Relaxed point defects in ZnSiAsP (Cc)

Each is one defect in a periodic cell, named by the atoms that it adds and removes. Nearby atoms may have rearranged, and its site needn't be the most stable one. Unless it was free, the lattice is the bulk crystal's, which may come from another functional.

One Zn vacancy (As16P16Si16Zn15, net moment 1.4 μB), relaxed in r2SCAN:
63
Lattice="7.7704 -7.7659 0.0333 -7.7704 -7.7659 -0.0333 23.2656 0 -10.5762" pbc="T T T"
Si 28.04 -8.69 -10.524
As 22.342 -8.755 -9.388
As 18.356 -12.663 -9.256
P 22.36 -12.551 -9.258
As 14.473 -8.775 -9.275
P 18.475 -8.674 -9.264
P 26.148 -8.64 -9.324
As 18.351 -4.887 -9.262
P 22.354 -4.779 -9.247
Si 18.391 -14.641 -7.966
Si 22.283 -10.683 -7.972
Zn 22.401 -6.75 -7.951
Zn 18.468 -2.783 -7.982
Si 14.484 -10.718 -7.94
Zn 18.486 -10.617 -7.923
Si 18.378 -6.835 -7.94
Zn 14.598 -6.72 -7.942
P 12.633 -10.747 -6.626
As 16.425 -10.635 -6.598
P 8.785 -6.869 -6.649
P 16.547 -6.865 -6.604
As 12.544 -6.753 -6.616
As 20.329 -6.774 -6.603
P 12.676 -2.968 -6.641
As 16.431 -2.865 -6.621
Si 12.556 -12.59 -5.281
Zn 12.67 -8.804 -5.281
Si 8.669 -8.696 -5.31
Si 16.442 -8.694 -5.258
Zn 8.788 -4.929 -5.301
Zn 16.551 -4.917 -5.272
Si 12.573 -4.804 -5.287
Zn 12.657 -1.046 -5.278
As 6.741 -12.665 -3.963
As 2.833 -8.788 -3.971
As 10.607 -8.791 -3.961
P 6.834 -8.665 -3.976
As 6.734 -4.888 -3.966
P 10.726 -4.768 -3.961
P 10.708 -12.585 -3.937
P 14.608 -8.66 -3.93
Si 2.853 -2.966 -2.656
Si 2.812 -10.721 -2.605
Zn 6.835 -10.61 -2.634
Si -1 -6.838 -2.629
Zn 2.9 -6.771 -2.58
Si 6.735 -6.838 -2.632
Zn 10.729 -6.724 -2.641
Zn 6.89 -2.829 -2.603
P -2.879 -6.855 -1.361
As 4.786 -10.624 -1.305
P 4.899 -6.869 -1.306
As 8.683 -6.762 -1.3
P 1.014 -3 -1.336
As 4.797 -2.866 -1.322
P 1.014 -10.681 -1.246
As 0.864 -6.904 -1.161
Si 0.926 -12.557 -0.019
Si -2.95 -8.685 -0.022
Zn -2.858 -4.916 -0.012
Zn 4.912 -4.917 0.021
Si 0.923 -4.847 -0.004
Zn 1.033 -1.055 0.004
